Relaxed structures from a DFT study of interstitial H in amorphous Ga-Zn oxide (Ga:Zn = 1:1)

They can include metastable forms and reference structures, such as a clean host or a free molecule. Learned potentials proposed many of the starting structures, and made any amorphous part.

A periodic cell (Ga36HO90Zn36, charge -1), relaxed in HSE06:
163
Lattice="12.6629 0 0 0 12.6629 0 0 0 12.6629" pbc="T T T"
Zn 4.196 6.493 0.007
Ga 1.3 5.184 0.118
O 12.051 12.054 0.069
O 0.936 6.983 0.229
Ga 0.602 10.685 0.336
O 6.572 1.547 0.39
Ga 3.612 9.915 0.406
Zn 7.657 12.472 0.377
Zn 2.365 0.501 0.469
O 9.296 0.831 0.469
O 3.574 2.005 0.548
O 2.342 11.212 0.473
Ga 12.311 7.915 1.143
Ga 10.901 0.385 1.187
O 11.888 1.963 1.231
O 8.049 3.724 1.256
O 0.442 4.163 1.436
O 8.874 6.387 1.415
Ga 6.995 6.4 1.477
Ga 7.709 9.53 1.524
Ga 9.576 4.608 1.585
O 0.409 9.507 1.716
O 7.072 11.225 1.71
O 4.286 6.474 2.021
O 6.55 8.164 2.038
O 3.732 9.324 2.095
O 1.414 0.608 2.183
Zn 6.892 2.565 2.194
Ga 3.824 2.283 2.35
Ga 0.65 2.35 2.448
O 5.178 3.469 2.443
O 11.61 6.942 2.481
O 9.298 9.223 2.484
Ga 4.857 8.066 2.766
O 10.533 12.168 2.772
O 4.286 0.538 2.875
O 10.566 4.271 3.036
Zn 12.318 5.191 3.032
Zn 9.802 7.373 3.006
Zn 1.866 9.331 2.998
O 2.342 3.006 3.094
O 6.605 5.643 3.141
Zn 6.063 12.279 3.077
Ga 4.777 5.093 3.166
Ga 2.599 12.647 3.444
O 7.345 1.177 3.53
Ga 10.139 10.475 3.534
Zn 9.114 0.385 3.891
O 2.502 10.881 3.965
O 12.591 2.418 4.178
O 1.416 8.071 4.343
Ga 7.723 5.352 4.613
O 9.131 6.513 4.565
O 4.691 8.26 4.575
O 11.394 9.723 4.638
O 5.872 11.084 4.553
O 8.846 11.239 4.636
Zn 10.223 3.333 4.721
O 8.149 3.574 4.748
O 3.843 5.292 4.699
O 0.698 5.181 4.777
Zn 4.207 10.24 4.844
Zn 1.578 3.387 4.885
Zn 2.314 6.483 5.03
O 2.288 0.6 5.137
Ga 7.036 2.148 5.177
Ga 12.429 8.226 5.191
Zn 12.244 0.939 5.265
O 10.22 1.348 5.322
O 5.295 2.541 5.344
O 7.441 8.708 5.544
Ga 7.362 10.552 5.477
Ga 5.95 7.667 5.809
Zn 1.748 11.413 5.763
Zn 3.853 1.372 5.939
Ga 11.989 5.914 5.933
O 6.627 5.95 5.987
Zn 9.016 7.658 6.095
Zn 4.458 4.168 6.159
O 10.859 4.456 6.202
O 0.037 12.081 6.321
O 7.638 0.91 6.444
O 2.682 3.072 6.45
Zn 11.352 10.518 6.516
O 3.236 10.425 6.563
Ga 9.446 0.657 6.879
O 0.076 9.101 6.941
O 2.517 6.971 6.967
O 4.643 0.128 7.168
O 9.807 9.001 7.291
O 7.15 10.972 7.264
Zn 3.272 8.659 7.389
H 9.275 9.805 7.401
O 10.041 11.662 7.359
O 5.287 8.142 7.452
Ga 9.909 4.809 7.732
Ga 6.397 12.644 7.679
O 8.405 3.776 7.788
Zn 6.962 5.033 7.806
O 12.078 6.207 7.824
O 9.17 6.503 7.764
O 5.182 4.23 7.902
Zn 0.554 0.07 8.107
O 0.287 2.042 8.112
Ga 1.843 2.988 8.063
Ga 3.748 11.352 8.132
Ga 12.509 7.936 8.317
Zn 6.498 9.504 8.492
O 9.764 1.306 8.629
Ga 2.307 6.236 8.598
O 1.522 4.61 8.794
O 2.395 12.447 8.765
Zn 5.244 6.779 8.93
O 6.557 1.29 9.013
Zn 5.183 2.651 8.958
Ga 9.502 7.843 8.976
Zn 8.16 2.376 9.104
O 3.159 9.672 9.087
O 5.389 11.211 9.099
Zn 11.36 2.314 9.22
Zn 10.288 11.947 9.251
O 3.132 2.54 9.389
O 10.717 4.311 9.412
Zn 12.527 5.172 9.615
O 6.821 5.894 9.601
O 1.094 7.304 9.565
O 11.192 8.342 9.576
O 8.114 8.864 9.551
O 12.155 12.271 9.616
O 3.685 6.098 9.758
Ga 2.829 0.878 10.142
O 5.67 8.38 10.086
Zn 3.429 4.308 10.542
Ga 4.167 9.211 10.502
O 9.245 6.559 10.816
O 10.123 10.769 10.761
Ga 5.615 11.848 10.793
O 8.251 3.5 10.862
Ga 9.62 4.766 10.879
Zn 7.199 7.461 10.878
O 4.453 0.593 11.028
O 5.197 3.378 10.958
Ga 11.37 9.49 11.034
Zn 8.317 10.186 11.022
Zn 6.586 4.697 11.088
Ga 12.446 0.408 11.194
O 11.516 1.992 11.158
O 7.338 11.819 11.25
Zn 1.475 8.029 11.308
O 1.544 0.868 11.418
O 0.258 4.456 11.431
O 0.49 9.752 11.404
O 4.739 10.511 11.764
O 3.338 8.338 11.991
Ga 5.054 1.993 12.15
O 3.031 5.021 12.307
Zn 8.426 2.42 12.486
Ga 11.923 3.263 12.497
O 6.237 6.17 12.471
Zn 9.451 7.501 12.527
O 8.014 8.867 12.466
O 10.381 4.344 12.56
O 11.057 8.475 12.57

A periodic cell (Ga36O90Zn36), relaxed in r2SCAN:
162
Lattice="12.6629 0 0 0 12.6629 0 0 0 12.6629" pbc="T T T"
Ga 1.364 5.202 0.048
Zn 4.227 6.568 0.113
O 12.038 12 0.079
O 6.591 1.514 0.342
Ga 0.6 10.609 0.28
Zn 7.604 12.408 0.326
O 9.301 0.709 0.434
Zn 2.33 0.412 0.501
O 3.605 1.854 0.539
Ga 3.612 9.85 0.515
O 2.327 11.149 0.502
Ga 12.353 7.842 0.992
Ga 10.899 0.327 1.214
O 11.906 1.916 1.254
O 8.183 3.626 1.256
O 0.466 4.163 1.344
Ga 7.032 6.4 1.524
O 8.904 6.367 1.479
Ga 9.651 4.603 1.603
O 0.478 9.396 1.649
Ga 7.706 9.545 1.579
O 7.083 11.249 1.769
Zn 6.929 2.525 2.132
O 4.248 6.497 2.127
O 6.582 8.152 2.122
O 3.801 9.385 2.248
O 1.425 0.508 2.262
Ga 3.885 2.184 2.329
Ga 0.677 2.262 2.449
O 5.21 3.421 2.365
O 11.681 6.88 2.376
O 9.3 9.205 2.533
O 10.548 12.15 2.831
Ga 4.897 8.062 2.872
O 4.295 0.47 2.981
O 2.384 2.966 2.988
Zn 12.37 5.164 3.004
Zn 9.906 7.365 2.988
Zn 1.888 9.333 2.962
O 10.623 4.282 3.087
Ga 4.808 5.034 3.131
O 6.626 5.599 3.167
Zn 6.095 12.241 3.169
O 7.38 1.19 3.53
Ga 10.139 10.453 3.57
Ga 2.598 12.56 3.554
Zn 9.131 0.379 3.945
O 2.449 10.789 4.121
O 0.02 2.453 4.192
O 1.407 8.001 4.258
O 3.817 5.191 4.647
O 9.175 6.582 4.578
O 0.795 5.14 4.719
Ga 7.745 5.44 4.656
O 4.746 8.265 4.69
O 11.386 9.646 4.676
O 5.901 11.084 4.693
O 8.877 11.226 4.73
Zn 1.765 3.375 4.773
Zn 10.234 3.391 4.761
O 8.207 3.664 4.808
Zn 2.45 6.522 4.938
Zn 4.217 10.221 4.942
Ga 7.064 2.241 5.11
O 2.325 0.507 5.262
Zn 12.283 0.989 5.257
O 10.252 1.431 5.302
O 5.308 2.584 5.255
Ga 0.045 8.482 5.341
Ga 7.405 10.59 5.664
Zn 3.876 1.434 5.867
O 7.522 8.752 5.884
Zn 1.622 11.283 5.906
O 6.601 5.962 6.027
Ga 5.989 7.709 5.97
Zn 4.49 4.196 6.143
Zn 9.263 7.754 6.071
Ga 12.508 5.258 6.286
O 12.586 12.121 6.302
O 7.704 1.042 6.408
O 2.708 3.067 6.423
O 10.942 4.326 6.426
O 12.126 7.044 6.473
Zn 11.134 10.617 6.488
O 3.267 10.468 6.73
O 2.543 7.074 6.819
Ga 9.521 0.851 6.913
O 0.359 9.464 6.947
O 4.735 0.41 7.294
O 10.32 8.905 7.25
O 6.964 11.091 7.416
O 9.912 11.799 7.377
Ga 6.543 0.209 7.626
O 5.197 8.125 7.578
Zn 3.204 8.715 7.594
O 8.338 3.826 7.843
Ga 9.812 4.854 7.8
Zn 6.871 5.068 7.841
O 9.198 6.58 7.796
O 5.146 4.164 7.88
O 0.893 4.773 7.865
Ga 1.719 3.046 7.953
Ga 12.152 8.2 8.035
Ga 3.801 11.668 8.015
Zn 0.455 0.062 8.095
O 0.221 2.034 8.103
Ga 2.04 6.245 8.321
Zn 6.366 9.48 8.526
O 9.792 1.459 8.664
O 2.334 12.504 8.739
Ga 9.46 8.149 8.765
Zn 5.178 2.652 8.982
O 6.609 1.333 9.085
Zn 4.98 6.699 9.075
Zn 8.177 2.45 9.203
O 0.603 7.045 9.235
Zn 10.216 11.94 9.247
Zn 11.382 2.424 9.271
O 4.894 10.841 9.274
O 2.889 2.707 9.403
O 10.756 4.506 9.47
O 3.31 5.838 9.521
O 2.74 8.856 9.495
O 8.009 8.91 9.497
O 6.621 5.806 9.634
O 11.105 8.308 9.62
O 12.092 12.257 9.623
Zn 12.507 5.352 9.86
Ga 2.697 0.985 10.122
O 5.594 8.235 10.208
Zn 3.403 4.269 10.642
Ga 4.147 9.197 10.596
O 10.031 10.766 10.742
Zn 7.223 7.366 10.776
Ga 5.467 11.79 10.783
O 4.399 0.636 10.86
O 5.172 3.345 10.942
O 8.276 3.503 10.93
Zn 1.523 8.101 10.916
Ga 9.612 4.808 10.982
O 9.035 6.518 11.02
Ga 11.301 9.502 11.042
Zn 8.226 10.181 11.037
Ga 12.381 0.387 11.208
O 11.486 2.01 11.188
Zn 6.58 4.668 11.204
O 7.215 11.814 11.168
O 0.478 4.292 11.319
O 0.44 9.743 11.321
O 1.487 0.846 11.46
O 4.727 10.495 11.883
Ga 5.059 1.924 12.104
O 3.354 8.283 12.165
O 3.13 5.033 12.388
Zn 8.507 2.33 12.477
Ga 12.013 3.252 12.519
O 0.814 6.949 12.493
O 7.983 8.928 12.515
O 10.524 4.413 12.585
O 6.214 6.09 12.573
Zn 9.4 7.559 12.602
O 10.999 8.544 12.61
